Relaxed crystal structures

B2S3 (I213), relaxed in r2SCAN:
{"group": "I2_13", "cell": {"a": 7.657}, "sites": [["B", "8a", 0.174, 0.174, 0.174], ["S", "12b", 0.317, 0, 0.25]]}

B2S3 (I213), relaxed in r2SCAN:
{"group": "I2_13", "cell": {"a": 15.88}, "sites": [["B", "24c", 0.2205, 0.0821, 0.2055], ["S", "24c", 0.1121, 0.2651, 0.1284], ["S", "12b", 0.288, 0, 0.25]]}

B2S3 (Cc), relaxed in r2SCAN:
{"group": "Cc", "cell": {"a": 11.328, "b": 11.939, "c": 16.393, "beta": 135.21}, "sites": [["B", "4a", 0.0307, 0.9605, 0.1175], ["B", "4a", 0.8943, 0.8127, 0.9245], ["B", "4a", 0.1145, 0.0032, 0.9863], ["B", "4a", 0.1806, 0.0961, 0.846], ["S", "4a", 0.1533, 0.0452, 0.1105], ["S", "4a", 0.8837, 0.8498, 0.0257], ["S", "4a", 0.9985, 0.8854, 0.8921], ["S", "4a", 0.0428, 0.0048, 0.2323], ["S", "4a", 0.7843, 0.6933, 0.8265], ["S", "4a", 0.2311, 0.0998, 0.9785]]}

B2S3 (R3), relaxed in r2SCAN:
{"group": "R3", "cell": {"a": 18.272, "c": 13.721}, "sites": [["B", "3a", 0, 0, 0.351], ["B", "9b", 0.9363, 0.1126, 0.295], ["B", "9b", 0.9161, 0.2624, 0.2757], ["B", "9b", 0.983, 0.2092, 0.1111], ["S", "9b", 0.9567, 0.2869, 0.1532], ["S", "9b", 0.9784, 0.1206, 0.1741], ["S", "9b", 0.9044, 0.1791, 0.3565], ["S", "9b", 0.9101, 0.0161, 0.3634], ["S", "9b", 0.8697, 0.3261, 0.3149]]}

B2S3 (C2), relaxed in r2SCAN:
{"group": "C2", "cell": {"a": 14.135, "b": 11.757, "c": 11.843, "beta": 123.59}, "sites": [["B", "4c", 0.9564, 0.8822, 0.6928], ["B", "4c", 0.9376, 0.0652, 0.8498], ["B", "4c", 0.7693, 0.0481, 0.5547], ["B", "4c", 0.9539, 0.6583, 0.5833], ["S", "4c", 0.8105, 0.126, 0.7065], ["S", "4c", 0.8315, 0.9238, 0.5321], ["S", "4c", 0.0172, 0.9412, 0.8593], ["S", "4c", 0.0468, 0.774, 0.6856], ["S", "4c", 0.6571, 0.1123, 0.3939], ["S", "2b", 0, 0.5646, 0.5], ["S", "2a", 0, 0.1559, 0]]}

B2S3 (C2), relaxed in r2SCAN:
{"group": "C2", "cell": {"a": 4.393, "b": 15.855, "c": 13.283, "beta": 95.27}, "sites": [["B", "4c", 1.3298, 0.723, 0.3908], ["B", "4c", 0.9681, 0.6915, 0.1959], ["B", "4c", 1.2116, 0.8622, 0.2451], ["B", "4c", 0.168, 0.0241, 0.1085], ["S", "4c", 0.3813, 0.8337, 0.3712], ["S", "4c", 1.1271, 0.6442, 0.3109], ["S", "4c", 0.9987, 0.7995, 0.1512], ["S", "4c", 0.7382, 0.6362, 0.0949], ["S", "4c", 0.2913, -0.0257, 0.2285], ["S", "2b", -0.5, 0.6645, 0.5], ["S", "2a", 0, 0.9636, 0]]}

B2S3 (P1), relaxed in r2SCAN:
{"group": "P1", "cell": {"a": 8.246, "b": 10.727, "c": 13.447, "alpha": 87.92, "beta": 88, "gamma": 89.19}, "sites": [["B", "1a", 0.9699, 0.878, 0.0921], ["B", "1a", 0.1952, 0.853, 0.9203], ["B", "1a", 0.1308, 0.1016, 0.0045], ["B", "1a", 0.2139, 0.3536, 0.8991], ["B", "1a", 0.2771, 0.6085, 0.8163], ["B", "1a", 0.2909, 0.3929, 0.6844], ["B", "1a", 0.3859, 0.4523, 0.4802], ["B", "1a", 0.2927, 0.6484, 0.3345], ["B", "1a", 0.6397, 0.6074, 0.3805], ["B", "1a", 0.9413, 0.7252, 0.2732], ["S", "1a", 0.9932, 0.0425, 0.1031], ["S", "1a", 0.0465, 0.7733, 0.9998], ["S", "1a", 0.2535, 0.0158, 0.9173], ["S", "1a", 0.8194, 0.8085, 0.1838], ["S", "1a", 0.1468, 0.2705, 0.014], ["S", "1a", 0.3096, 0.56, 0.6898], ["S", "1a", 0.2306, 0.2795, 0.7818], ["S", "1a", 0.2436, 0.5156, 0.9286], ["S", "1a", 0.3042, 0.7777, 0.8184], ["S", "1a", 0.3267, 0.3199, 0.5667], ["S", "1a", 0.5984, 0.4827, 0.473], ["S", "1a", 0.22, 0.5198, 0.4131], ["S", "1a", 0.4999, 0.7001, 0.3091], ["S", "1a", 0.8589, 0.63, 0.3765], ["S", "1a", 0.1607, 0.7495, 0.2599]]}

Al2S3 (I-42d), relaxed in r2SCAN:
{"group": "I-42d", "cell": {"a": 10.374, "c": 17.723}, "sites": [["Al", "16e", 0.0825, 0.1188, 0.0601], ["S", "16e", 0.8628, 0.0971, 0.07], ["S", "8d", 0.202, 0.25, 0.125]]}

B2S3 (Cm), relaxed in r2SCAN:
{"group": "Cm", "cell": {"a": 10.43, "b": 18.823, "c": 4.182, "beta": 110.36}, "sites": [["B", "4b", 0, 0.0827, 0], ["B", "4b", 0.0355, 0.2387, 0.0697], ["B", "4b", 0.2838, 0.3218, 0.5665], ["S", "2a", 0.0878, 0, 0.1756], ["S", "4b", 0.1123, 0.1546, 0.2237], ["S", "4b", 0.1162, 0.3241, 0.228], ["S", "4b", 0.3355, 0.4137, 0.6694], ["S", "4b", 0.3718, 0.2412, 0.7414]]}
